Relaxed structures: I-4 ZnGa2Se4(100) on P4mm BaTiO3(100)

1 cell of ZnGa2Se4(100) on 4 of BaTiO3(100), with [010] along [011]; the film is strained by +4.5% and +2.1% in the plane and −3.4% along its normal. The learned potential PET-MAD placed the film on the substrate, for up to three pairs of terminations. DFT then relaxed up to 6 Å on each side of the interface, with the rest of the substrate held and the rest of the film rigid, and the same atoms of each slab alone.

The interface (20 Ba, 14 Ga, 60 O, 28 Se, 20 Ti and 7 Zn atoms), relaxed in r2SCAN+rVV10:
149
Lattice="3.9762 4.0379 0 -7.9523 8.0758 0 0 0 53.76" pbc="T T F"
O 0.096 1.929 6.997
O -1.941 3.887 7.019
O 2.035 3.887 7.019
O -3.88 5.967 6.997
O 0.096 5.967 6.997
O -5.917 7.925 7.019
O -1.941 7.925 7.019
O -3.88 10.005 6.997
Ti -2.064 2.096 7.13
Ti 1.912 2.096 7.13
Ti -6.04 6.134 7.13
Ti -2.064 6.134 7.13
Ba -0.019 4.047 8.93
Ba 3.957 4.047 8.93
Ba -3.995 8.085 8.93
Ba -0.019 8.085 8.93
O -1.966 6.004 9.01
O 2.011 6.004 9.01
O -5.942 10.042 9.01
O -1.966 10.042 9.01
O 0.048 1.962 10.997
Ti -2.057 2.101 11.015
Ti 1.919 2.101 11.015
O -1.969 3.935 11
O 2.007 3.935 11
O -3.928 6 10.997
O 0.048 6 10.997
Ti -6.033 6.139 11.015
Ti -2.057 6.139 11.015
O -5.945 7.973 11
O -1.969 7.973 11
O -3.928 10.038 10.997
Ba 0 0.013 12.983
Ba -3.976 4.051 12.983
Ba 0 4.051 12.983
O -1.988 6.012 12.983
O 1.988 6.012 12.983
Ba -3.976 8.088 12.983
O -5.964 10.05 12.983
O -1.988 10.05 12.983
O 0 1.974 14.971
Ti -1.988 2.087 14.971
Ti 1.988 2.087 14.971
O -1.988 3.953 14.971
O 1.988 3.953 14.971
O -3.976 6.012 14.971
O 0 6.012 14.971
Ti -5.964 6.125 14.971
Ti -1.988 6.125 14.971
O -5.964 7.991 14.971
O -1.988 7.991 14.971
O -3.976 10.05 14.971
Ba 0 0.013 16.959
Ba -3.976 4.051 16.959
Ba 0 4.051 16.959
O -1.988 6.012 16.959
O 1.988 6.012 16.959
Ba -3.976 8.088 16.959
O -5.964 10.05 16.959
O -1.988 10.05 16.959
O 0 1.974 18.947
Ti -1.988 2.087 18.947
Ti 1.988 2.087 18.947
O -1.988 3.953 18.947
O 1.988 3.953 18.947
O -3.976 6.012 18.947
O 0 6.012 18.947
Ti -5.964 6.125 18.947
Ti -1.988 6.125 18.947
O -5.964 7.991 18.947
O -1.988 7.991 18.947
O -3.976 10.05 18.947
Ba 0.001 0.011 20.914
Ba -3.977 4.049 20.914
Ba 0 4.051 20.917
O -1.988 6.011 20.911
O 1.986 6.012 20.916
Ba -3.974 8.086 20.912
O -1.988 10.047 20.908
O -5.966 10.052 20.911
O -0.006 1.984 22.941
O -1.996 3.971 22.949
O -3.98 6.018 22.939
O -0.005 6.02 22.944
O -5.96 8.005 22.935
O -1.994 8.007 22.946
O -3.977 10.056 22.937
Ti -1.983 2.078 22.971
Ti 1.994 2.076 22.967
O 1.991 3.97 22.954
Ti -5.959 6.115 22.968
Ti -1.985 6.111 22.974
Ba 0.009 0.02 24.831
Ba -3.986 4.058 24.826
Ba 0.001 4.057 24.841
Ba -3.973 8.098 24.822
O -5.96 10.015 24.844
O -1.997 6.018 24.862
O 1.984 6.013 24.864
O -1.989 10.052 24.854
Se -2.034 3.424 27.74
Se 2.007 3.508 27.674
Ga 1.969 5.421 28.996
Zn 1.853 2.049 29.479
Ga -1.924 4.887 29.532
Se -4.08 5.593 30.332
Se -3.908 9.541 30.391
Se -0.143 1.495 30.641
Se 0.05 5.52 30.61
Ga -4.012 7.554 31.808
Ga -3.952 11.528 31.843
Zn -0.117 7.631 31.854
Se -1.951 3.506 33.094
Se 1.905 3.506 33.079
Se -5.965 7.434 33.242
Se -2.089 7.607 33.279
Ga -2.018 5.491 34.494
Ga 1.952 5.513 34.487
Zn -6.01 9.572 34.499
Se -4.092 5.535 35.75
Se -3.902 9.55 35.776
Se -0.064 1.526 35.932
Se -0.035 5.439 35.898
Ga -4.012 7.532 37.16
Zn -0.046 7.553 37.172
Ga -4.006 11.547 37.167
Se -1.914 3.493 38.449
Se 1.872 3.517 38.423
Se -5.999 7.458 38.571
Se -2.053 7.583 38.605
Ga -2.018 5.491 39.841
Ga 1.952 5.513 39.833
Zn -6.01 9.572 39.845
Se -4.092 5.535 41.096
Se -3.902 9.55 41.122
Se -0.042 5.45 41.245
Se -0.052 1.506 41.272
Ga -4.036 7.531 42.513
Zn -0.093 7.589 42.513
Ga -3.994 11.521 42.528
Se -1.981 3.389 43.761
Se 1.909 3.601 43.757
Se -5.993 7.469 43.962
Se -2.087 7.562 44.01
Ga -1.457 5.397 44.85
Zn 1.373 1.584 44.932
Ga 2.022 5.483 45.408
Se -0.03 5.547 46.642
Se -0.06 1.433 46.744

The strained slab of I-4 ZnGa2Se4(100) alone (14 Ga, 28 Se and 7 Zn atoms), relaxed in r2SCAN+rVV10:
49
Lattice="3.9762 4.0379 0 -7.9523 8.0758 0 0 0 33.6" pbc="T T F"
Se 1.996 3.55 7.246
Se -2.082 3.462 7.373
Ga 1.966 5.44 8.579
Zn 1.829 2.094 9.041
Ga -1.925 4.911 9.143
Se -4.079 5.589 9.966
Se -3.937 9.548 10.007
Se -0.15 1.498 10.239
Se 0.048 5.503 10.233
Ga -4.021 7.564 11.424
Ga -3.962 11.536 11.441
Zn -0.125 7.616 11.466
Se -1.954 3.501 12.716
Se 1.899 3.509 12.697
Se -5.979 7.437 12.854
Se -2.094 7.604 12.899
Ga -2.023 5.488 14.106
Ga 1.947 5.511 14.099
Zn -6.015 9.569 14.111
Se -4.098 5.533 15.362
Se -3.907 9.547 15.388
Se -0.07 1.524 15.544
Se -0.04 5.436 15.51
Ga -4.018 7.53 16.772
Zn -0.051 7.55 16.784
Ga -4.011 11.545 16.779
Se 1.867 3.514 18.035
Se -1.919 3.49 18.061
Se -6.004 7.455 18.183
Se -2.058 7.58 18.217
Ga 1.947 5.511 19.445
Ga -2.023 5.488 19.453
Zn -6.015 9.569 19.457
Se -4.098 5.533 20.709
Se -3.907 9.547 20.734
Se -0.058 1.503 20.884
Se -0.048 5.447 20.857
Ga -4.041 7.529 22.125
Zn -0.099 7.586 22.125
Ga -4 11.518 22.14
Se -1.987 3.387 23.373
Se 1.903 3.599 23.369
Se -5.999 7.467 23.575
Se -2.093 7.56 23.622
Zn 1.367 1.581 24.544
Ga -1.462 5.395 24.462
Ga 2.016 5.48 25.02
Se -0.035 5.545 26.254
Se -0.066 1.43 26.356

The interface (20 Ba, 14 Ga, 60 O, 28 Se, 20 Ti and 7 Zn atoms), relaxed in r2SCAN+rVV10:
149
Lattice="3.9762 4.0379 0 -7.9523 8.0758 0 0 0 53.76" pbc="T T F"
Ba 0.01 0.02 7.208
Ba -3.967 4.058 7.208
Ba 0.01 4.058 7.208
O -1.995 6.006 7.163
O 1.981 6.006 7.163
Ba -3.966 8.096 7.208
O -5.971 10.044 7.163
O -1.995 10.044 7.163
O -0.009 1.98 9.074
Ti -1.972 2.074 9.056
Ti 2.004 2.074 9.056
O -1.99 3.969 9.066
O 1.986 3.969 9.066
O -3.985 6.018 9.074
O -0.009 6.018 9.074
Ti -5.949 6.112 9.056
Ti -1.972 6.112 9.056
O -5.966 8.007 9.066
O -1.99 8.007 9.066
O -3.985 10.056 9.074
Ba 0.004 0.014 11.114
Ba -3.973 4.052 11.114
Ba 0.004 4.052 11.114
O -1.99 6.01 11.103
O 1.986 6.01 11.103
Ba -3.973 8.089 11.114
O -5.966 10.048 11.103
O -1.99 10.048 11.103
O 0 1.974 13.074
Ti -1.988 2.087 13.074
Ti 1.988 2.087 13.074
O -1.988 3.953 13.074
O 1.988 3.953 13.074
O -3.976 6.012 13.074
O 0 6.012 13.074
Ti -5.964 6.125 13.074
Ti -1.988 6.125 13.074
O -5.964 7.991 13.074
O -1.988 7.991 13.074
O -3.976 10.05 13.074
Ba 0 0.013 15.062
Ba -3.976 4.051 15.062
Ba 0 4.051 15.062
O -1.988 6.012 15.062
O 1.988 6.012 15.062
Ba -3.976 8.088 15.062
O -5.964 10.05 15.062
O -1.988 10.05 15.062
O 0 1.974 17.05
Ti -1.988 2.087 17.05
Ti 1.988 2.087 17.05
O -1.988 3.953 17.05
O 1.988 3.953 17.05
O -3.976 6.012 17.05
O 0 6.012 17.05
Ti -5.964 6.125 17.05
Ti -1.988 6.125 17.05
O -5.964 7.991 17.05
O -1.988 7.991 17.05
O -3.976 10.05 17.05
Ba 0 0.013 19.038
Ba -3.976 4.051 19.038
Ba 0 4.051 19.038
O -1.988 6.012 19.038
O 1.988 6.012 19.038
Ba -3.976 8.088 19.038
O -5.964 10.05 19.038
O -1.988 10.05 19.038
O 0.051 1.964 21.011
Ti -2.051 2.109 20.999
Ti 1.926 2.1 20.994
O -1.969 3.944 21.015
O 2.009 3.935 21.021
O -3.943 6.004 21.032
O 0.051 6.007 21.025
Ti -6.032 6.13 21.014
Ti -2.059 6.139 21.028
O -5.951 7.971 21.03
O -1.977 7.981 21.026
O -3.94 10.037 21.025
O -1.921 1.97 22.994
O -1.963 6.003 23.004
O -5.951 10.042 23.027
O -2 10.037 23.036
Ba 3.963 4.046 23.081
Ba -0.015 4.06 23.076
Ba -4.009 8.065 23.103
Ba -0.029 8.081 23.099
Ti -2.034 2.095 24.86
Ti 1.912 2.112 24.884
O 0.13 5.98 24.928
Ti -2.082 6.126 24.927
Ti -2.119 10.167 24.927
O 0.088 1.927 25.046
O -1.926 3.894 24.992
O 2.032 3.904 25.002
O -3.886 5.971 24.97
O -5.947 7.915 25.038
O -1.954 7.926 25.021
O -3.939 9.995 25.043
Se -5.152 5.726 27.625
Se -1.149 5.807 27.571
Ga -1.549 7.731 28.814
Zn -1.75 4.329 29.263
Ga -5.465 7.244 29.327
Se -7.621 7.882 30.137
Se 0.489 3.746 30.209
Se -3.48 7.859 30.399
Se -3.681 3.795 30.517
Ga 0.414 1.778 31.619
Ga 0.478 5.726 31.653
Zn -3.632 9.941 31.671
Se -5.466 5.797 32.913
Se -1.623 5.795 32.897
Se -1.533 1.632 33.063
Se -5.61 9.885 33.092
Zn -1.579 3.78 34.308
Ga -5.539 7.775 34.303
Ga -1.569 7.798 34.296
Se 0.529 3.759 35.585
Se -7.613 7.82 35.559
Se -3.586 3.811 35.74
Se -3.556 7.723 35.707
Ga 0.419 1.741 36.969
Ga 0.425 5.756 36.976
Zn -3.567 9.837 36.981
Se -1.649 5.801 38.232
Se -5.435 5.777 38.258
Se -1.567 1.667 38.38
Se -5.574 9.868 38.413
Ga -5.539 7.775 39.649
Ga -1.569 7.798 39.642
Zn -1.579 3.78 39.654
Se 0.529 3.759 40.931
Se -7.613 7.82 40.905
Se -3.573 3.791 41.081
Se -3.563 7.734 41.054
Ga 0.395 1.74 42.322
Ga 0.437 5.73 42.336
Zn -3.614 9.873 42.322
Se -5.502 5.674 43.569
Se -1.612 5.886 43.566
Se -1.562 1.678 43.771
Se -5.609 9.847 43.818
Zn -2.148 3.868 44.741
Ga -4.978 7.682 44.658
Ga -1.5 7.768 45.217
Se -3.551 7.832 46.45
Se -3.581 3.717 46.553
